Relaxed surfaces of BaCu9Al4 (Ima2)

Miller indices refer to the conventional cell with roughly a = 11.8 Å, b = 8.4 Å, c = 8.4 Å. A slab's termination, or an adsorbate's site, needn't be the most stable one. Unless it was free, the lattice is the bulk crystal's, which may come from another functional.

A (100) slab with Al2Ba5Cu7 beyond the crystal's formula (Al30Ba12Cu70), relaxed in r2SCAN:
112
Lattice="8.3998 0 0 0 16.7735 0 0 0 27.6612" pbc="T T F"
Ba 4.165 4.115 7.902
Ba 8.364 8.376 7.951
Ba 4.405 12.587 8.036
Ba 8.332 16.736 7.991
Al 7.488 5.046 8.847
Al 3.313 15.902 8.825
Cu 5.107 0.887 8.944
Cu 0.9 3.274 8.916
Al 3.294 7.493 8.853
Cu 5.121 9.274 8.927
Cu 2.683 1.518 9.549
Cu 1.49 5.749 9.511
Cu 5.696 6.801 9.504
Cu 6.885 2.654 9.556
Cu 2.752 9.865 9.624
Cu 1.594 14.225 9.606
Cu 5.631 15.262 9.649
Cu 6.854 10.952 9.683
Cu 8.391 12.623 10.608
Al 2.394 12.108 10.824
Cu 7.829 15.002 10.82
Al 6.63 0.455 10.904
Al 0.557 1.756 10.894
Al 4.754 2.434 10.896
Al 2.438 3.735 10.87
Cu 5.9 4.696 10.882
Cu 3.652 5.898 10.858
Cu 7.849 6.643 10.861
Cu 1.689 7.883 10.864
Al 6.66 8.795 10.908
Al 0.571 10.179 10.862
Al 4.744 10.834 10.926
Cu 5.982 13.097 10.855
Cu 3.689 14.248 10.909
Cu 1.662 16.286 10.911
Cu 8.382 4.207 10.973
Cu 4.218 8.324 10.989
Cu 4.128 16.746 11.012
Cu 1.479 5.727 12.217
Cu 2.683 9.887 12.245
Cu 1.471 14.068 12.188
Cu 5.693 15.228 12.247
Cu 2.676 1.517 12.277
Cu 6.882 2.682 12.261
Cu 5.685 6.832 12.251
Cu 6.932 11.09 12.256
Al 7.505 13.531 12.899
Cu 5.161 0.96 13.011
Cu 0.965 3.219 13.009
Al 7.432 5.213 12.977
Al 3.207 7.365 12.974
Cu 5.173 9.373 13
Cu 0.957 11.633 12.957
Al 3.204 15.713 13.003
Ba 4.179 4.193 13.831
Ba 8.373 8.417 13.844
Ba 4.209 12.58 13.831
Ba 8.373 16.743 13.818
Cu 5.161 7.426 14.65
Al 3.207 1.022 14.687
Al 7.432 3.174 14.684
Cu 0.965 5.168 14.652
Al 3.204 9.448 14.659
Cu 0.957 13.528 14.704
Cu 5.173 15.787 14.661
Al 7.505 11.629 14.762
Cu 5.685 1.555 15.411
Cu 1.479 2.659 15.444
Cu 6.882 5.705 15.4
Cu 2.676 6.869 15.384
Cu 5.693 9.933 15.414
Cu 6.932 14.07 15.405
Cu 2.683 15.274 15.416
Cu 1.471 11.093 15.473
Cu 4.128 8.414 16.65
Cu 4.218 0.063 16.673
Cu 8.382 4.179 16.688
Al 4.744 14.327 16.736
Cu 1.689 0.504 16.798
Cu 7.849 1.744 16.8
Cu 3.652 2.489 16.803
Cu 5.9 3.691 16.779
Al 2.438 4.652 16.791
Al 4.754 5.952 16.766
Al 0.557 6.631 16.767
Al 6.63 7.932 16.757
Cu 1.662 8.875 16.75
Cu 7.829 10.159 16.842
Cu 3.689 10.912 16.752
Cu 5.982 12.063 16.806
Al 2.394 13.052 16.837
Al 0.571 14.981 16.799
Al 6.66 16.365 16.753
Cu 8.391 12.538 17.053
Cu 5.631 9.898 18.012
Cu 6.854 14.208 17.978
Cu 2.752 15.295 18.037
Cu 6.885 5.733 18.105
Cu 2.683 6.868 18.113
Cu 1.594 10.936 18.055
Cu 5.696 1.586 18.157
Cu 1.49 2.638 18.151
Cu 0.9 5.113 18.745
Cu 5.107 7.5 18.717
Cu 5.121 15.887 18.734
Al 3.294 0.894 18.809
Al 7.488 3.34 18.815
Al 3.313 9.259 18.837
Ba 4.405 12.573 19.625
Ba 8.364 0.011 19.71
Ba 8.332 8.424 19.67
Ba 4.165 4.272 19.759

A (100) slab with Al4Ba3Cu7 beyond the crystal's formula (Al16Ba6Cu34), relaxed in r2SCAN:
56
Lattice="8.3868 0 0 0 8.3998 0 0 0 27.6612" pbc="T T F"
Ba 4.261 4.171 7.932
Ba 8.343 8.357 7.937
Al 0.937 3.232 8.83
Al 3.328 7.487 8.848
Cu 5.098 0.909 8.939
Cu 2.652 1.461 9.548
Cu 1.633 5.672 9.526
Cu 6.881 2.651 9.571
Cu 5.672 6.95 9.658
Cu 8.372 4.251 10.779
Cu 1.705 7.849 10.848
Al 6.637 0.555 10.919
Cu 0.515 1.714 10.878
Al 4.648 2.456 10.876
Cu 2.465 3.642 10.853
Al 5.972 4.778 10.876
Cu 3.709 5.896 10.915
Al 7.924 6.638 10.869
Cu 4.138 0.006 11.035
Cu 6.903 2.721 12.205
Cu 1.517 5.669 12.175
Cu 2.639 1.507 12.267
Cu 5.697 6.895 12.314
Al 0.971 3.279 12.914
Cu 5.188 1.006 13.029
Cu 7.437 5.15 12.97
Al 3.132 7.407 13.005
Ba 4.184 4.183 13.826
Ba 8.378 8.383 13.836
Cu 0.995 5.206 14.633
Cu 3.244 0.95 14.691
Al 7.326 3.207 14.656
Al 5.164 7.479 14.747
Cu 1.503 2.695 15.348
Cu 6.832 5.707 15.394
Cu 5.71 1.469 15.486
Cu 2.71 6.921 15.456
Cu 8.332 4.206 16.626
Cu 7.903 1.696 16.746
Al 2.443 4.755 16.743
Al 1.779 0.579 16.785
Al 3.731 2.438 16.792
Cu 5.898 3.649 16.813
Cu 4.708 5.914 16.783
Al 0.454 6.655 16.785
Cu 6.659 7.842 16.808
Cu 4.178 0.051 16.882
Cu 1.479 2.75 18.003
Cu 5.826 1.472 18.135
Cu 6.846 5.661 18.113
Cu 2.687 6.851 18.09
Cu 0.905 5.109 18.722
Al 7.521 3.287 18.814
Al 5.131 7.432 18.831
Ba 4.149 4.157 19.724
Ba 0.067 8.371 19.729

A (100) slab with Al2Ba3Cu11 beyond the crystal's formula (Al14Ba6Cu38), relaxed in r2SCAN:
58
Lattice="8.3868 0 0 0 8.3998 0 0 0 27.6612" pbc="T T F"
Ba 8.369 0.099 7.914
Ba 4.127 4.135 7.915
Al 3.321 7.497 8.812
Cu 5.096 0.918 8.914
Cu 0.91 3.263 8.883
Cu 7.495 5.102 8.895
Cu 6.847 2.715 9.546
Cu 1.558 5.71 9.506
Cu 5.72 6.901 9.526
Cu 2.65 1.468 9.553
Cu 2.473 3.64 10.847
Al 6.635 0.562 10.886
Cu 0.522 1.709 10.869
Al 4.649 2.438 10.894
Cu 0.042 4.181 10.908
Al 5.939 4.778 10.876
Cu 3.682 5.904 10.857
Al 7.929 6.647 10.866
Cu 1.724 7.85 10.864
Cu 4.172 8.373 10.981
Cu 2.662 1.486 12.25
Cu 6.891 2.711 12.222
Cu 1.522 5.679 12.2
Cu 5.707 6.892 12.266
Cu 5.185 0.986 13.008
Al 1.007 3.253 12.968
Cu 7.427 5.163 12.982
Al 3.156 7.411 12.985
Ba 4.189 4.193 13.828
Ba 8.382 8.393 13.834
Cu 3.233 0.963 14.68
Al 7.349 3.211 14.677
Cu 0.991 5.186 14.653
Al 5.2 7.453 14.693
Cu 1.514 2.692 15.395
Cu 6.856 5.685 15.411
Cu 2.697 6.911 15.439
Cu 5.716 1.479 15.461
Cu 8.365 4.173 16.68
Al 1.746 0.578 16.785
Cu 7.875 1.704 16.804
Al 3.736 2.447 16.795
Cu 5.917 3.65 16.797
Al 2.442 4.762 16.775
Cu 4.716 5.909 16.792
Al 0.456 6.637 16.767
Cu 6.666 7.84 16.814
Cu 4.235 8.381 16.753
Cu 1.527 2.702 18.135
Cu 6.843 5.668 18.109
Cu 2.653 6.915 18.115
Cu 5.751 1.51 18.156
Cu 0.903 5.118 18.748
Cu 3.302 0.902 18.766
Al 7.515 3.297 18.849
Cu 5.103 7.463 18.778
Ba 4.176 4.299 19.747
Ba 8.32 8.335 19.746
